Relaxed surfaces of Eu2BeSiF2 (R3m)

Miller indices refer to the conventional cell with roughly a = 4.0 Å, c = 23.9 Å. A slab's termination, or an adsorbate's site, needn't be the most stable one. Unless it was free, the lattice is the bulk crystal's, which may come from another functional.

A (0001) slab (2 Be, 4 Eu, 4 F and 2 Si atoms, net moment 28 μB), relaxed in r2SCAN with the first 4 atoms held:
12
Lattice="3.9538 0 0 -1.9769 3.4241 0 0 0 29.8235" pbc="T T F"
Eu 0 2.283 13.173
F 1.977 1.141 14.144
F 0 2.283 15.68
Eu 1.977 1.141 16.706
F 0 0 7.743
Eu 0 2.283 8.739
Be 1.977 1.141 10.902
Si 0 0 11.027
Be 0 0 18.85
Si 0 2.283 18.979
Eu 1.977 1.141 21.129
F 0 0 22.075

A (10-11) slab (4 Be, 8 Eu, 8 F and 4 Si atoms, net moment 56 μB), relaxed in r2SCAN with the first 9 atoms held:
24
Lattice="3.9538 0 0 -1.9769 8.0313 0 0 0 28.5564" pbc="T T F"
Si 0 4.606 12.231
F 0 1.342 12.7
Eu 1.977 6.892 13.056
Eu 1.977 2.52 13.684
F 0 8.015 14.048
Be 0 4.805 14.509
Si 1.977 5.092 15.62
F 1.977 1.828 16.089
Eu 0 7.378 16.445
Be 0 4.065 8.04
Si 1.977 4.216 8.776
F 1.977 0.849 9.568
Eu 0 6.482 9.759
Eu 0 1.996 10.258
F 1.977 7.513 10.705
Be 1.977 4.347 11.109
Eu 0 3.019 17.044
F 0 0.457 17.489
Be 1.977 5.283 17.907
Si 0 5.565 19.036
F 0 2.291 19.457
Eu 1.977 7.878 19.873
Eu 1.977 3.455 20.277
F 1.977 0.961 20.78

A (10-14) slab (4 Be, 8 Eu, 8 F and 4 Si atoms, net moment 56 μB), relaxed in r2SCAN with the first 12 atoms held:
24
Lattice="3.9538 0 0 0 9.1675 0 0 0 26.1225" pbc="T T F"
F 1.977 6.933 10.699
Be 1.977 1.651 11.1
Eu 0 8.391 11.178
Eu 1.977 4.759 11.948
Si 0 2.33 12.026
F 0 6.169 12.454
F 0 8.638 13.669
Eu 1.977 0.928 14.147
Be 0 3.357 14.069
Eu 0 6.464 14.917
Si 1.977 4.035 14.996
F 1.977 7.874 15.423
F 0 5.401 7.755
Be 0 0.079 8.326
Eu 1.977 6.654 8.283
Si 1.977 0.678 8.929
Eu 0 3.104 9.016
F 1.977 4.492 9.467
F 1.977 1.172 16.64
Eu 0 2.605 17.081
Be 1.977 5.066 17.07
Si 0 5.69 17.855
Eu 1.977 8.176 17.898
F 0 0.343 18.338

A (11-23) slab (6 Be, 12 Eu, 12 F and 6 Si atoms, net moment 84 μB), relaxed in r2SCAN with the first 14 atoms held:
36
Lattice="6.8481 0 0 -1.1414 8.1919 0 0 0 26.6001" pbc="T T F"
F 3.424 5.472 11.196
F 1.141 6.963 11.567
Eu 3.424 7.959 11.815
Be 0 1.848 12.332
Si 2.283 1.971 12.363
Eu 4.565 4.053 12.88
F 0 4.995 13.115
F 4.565 6.486 13.485
Eu 0 7.482 13.733
Be 3.424 1.371 14.251
Si 5.707 1.494 14.281
Eu 1.141 3.576 14.799
F 3.424 4.518 15.033
F 1.141 6.009 15.404
Eu 4.663 0.909 7.983
F 5.19 7.386 8.144
Si 2.319 2.848 8.445
Be 0.26 2.741 8.838
Eu 4.302 5.235 8.973
F 2.52 7.294 9.16
Eu 1.259 0.045 9.773
F -0.792 5.988 10.3
Si 5.667 2.334 10.403
Be 3.37 2.356 10.407
Eu 1.093 4.59 10.979
Eu 3.474 6.926 15.621
F 5.428 5.544 16.146
Be -0.032 1.014 16.196
Si 2.257 1.011 16.203
Eu 4.526 3.325 16.846
F 2.375 4.267 17.65
Eu 0.093 6.503 17.599
Be 3.701 0.588 17.758
Si 5.765 0.415 18.127
F -0.49 4.22 18.317
Eu 1.098 2.51 18.613

A (10-17) slab (5 Be, 10 Eu, 10 F and 5 Si atoms, net moment 70.2 μB), relaxed in r2SCAN with the first 10 atoms held:
30
Lattice="3.9538 0 0 -1.9769 11.2708 0 0 0 25.8363" pbc="T T F"
Eu 0 2.836 10.861
Si 0 6.056 10.861
Be 0 7.585 12.561
Eu 0 10.805 12.56
F 0 1.028 12.677
F 0 3.73 13.198
Eu 1.977 5.263 13.276
Si 1.977 8.483 13.276
Eu 0 1.962 14.975
Be 1.977 10.012 14.976
F 1.977 7.366 7.785
Be 0 2.905 7.877
Eu 0 5.972 7.86
Si 1.977 3.623 8.325
F 1.977 10.393 8.355
Eu 1.977 0.41 8.522
Eu 1.977 8.41 10.048
Be 1.977 5.153 10.168
F 0 9.883 10.23
F 1.977 1.291 10.77
F 1.977 3.48 15.111
F 1.977 6.153 15.638
Si 0 10.909 15.652
Eu 0 7.644 15.839
Be 1.977 1.203 17.392
Eu 1.977 4.366 17.417
F 0 5.718 17.484
Si 0 1.983 18.015
Eu 1.977 10.164 17.963
F 0 8.751 18.112

A (1 0 -1 10) slab (6 Be, 12 Eu, 12 F and 6 Si atoms, net moment 84.3 μB), relaxed in r2SCAN with the first 16 atoms held:
36
Lattice="3.9538 0 0 0 13.9093 0 0 0 27.2463" pbc="T T F"
Eu 1.977 0.05 11.499
F 0 9.685 11.644
F 0 12.436 11.688
Eu 1.977 8.194 11.788
Be 1.977 5.022 12.348
Si 0 6.031 12.896
Eu 0 2.86 13.456
F 1.977 1.337 13.645
F 1.977 12.495 13.601
Eu 0 11.003 13.745
Be 0 7.832 14.305
Si 1.977 8.841 14.853
Eu 1.977 5.669 15.413
F 0 1.395 15.558
F 0 4.146 15.602
Eu 1.977 13.813 15.702
F 0 4.094 7.726
Eu 1.977 2.676 7.999
Be 1.977 13.54 8.541
Si 0 0.411 8.849
Eu 0 11.161 9.639
F 1.977 6.81 9.702
F 1.977 9.885 9.718
Eu 0 5.408 9.844
Be 0 2.218 10.407
Si 1.977 3.213 10.94
Be 1.977 10.628 16.23
Si 0 11.628 16.763
Eu 0 8.463 17.381
F 1.977 4.001 17.458
F 1.977 7.052 17.561
Eu 0 2.699 17.659
Be 0 13.459 18.223
Si 1.977 0.418 18.692
Eu 1.977 11.249 19.152
F 0 9.807 19.496

A (11-26) slab (6 Be, 12 Eu, 12 F and 6 Si atoms, net moment 84 μB), relaxed in r2SCAN with the first 15 atoms held:
36
Lattice="6.8481 0 0 2.2827 8.8787 0 0 0 25.7787" pbc="T T F"
Be 5.707 7.943 10.912
Si 7.99 8.056 10.968
F 4.565 4.224 11.27
Eu 6.848 5.142 11.727
Eu 1.141 1.099 11.924
F 3.424 1.968 12.356
Be 2.283 7.063 12.682
Si 4.565 7.176 12.738
F 1.141 3.343 13.04
Eu 3.424 4.262 13.497
Eu 4.565 0.218 13.694
F 6.848 1.088 14.126
Be 5.707 6.182 14.452
Si 7.99 6.296 14.509
F 4.565 2.463 14.81
F 1.683 5.392 8.175
Eu 6.974 7.184 8.273
Eu 1.241 2.967 8.419
F 3.401 3.583 8.922
Si 2.314 0.068 9.125
F 5.913 5.297 9.157
Be 2.469 8.811 9.359
Eu 3.585 5.94 9.8
Eu 4.595 2.012 10.182
F 6.979 2.944 10.504
Eu 6.894 3.273 15.208
F 2.035 1.827 15.37
Eu 3.405 8.382 15.625
Be 2.275 5.347 16.247
Si 4.526 5.419 16.25
F 5.937 0.287 16.657
Eu 3.471 2.525 17.06
F 2.971 0.119 17.192
Eu 6.906 7.297 17.24
Be 5.943 4.601 17.65
Si 1.153 4.366 17.913
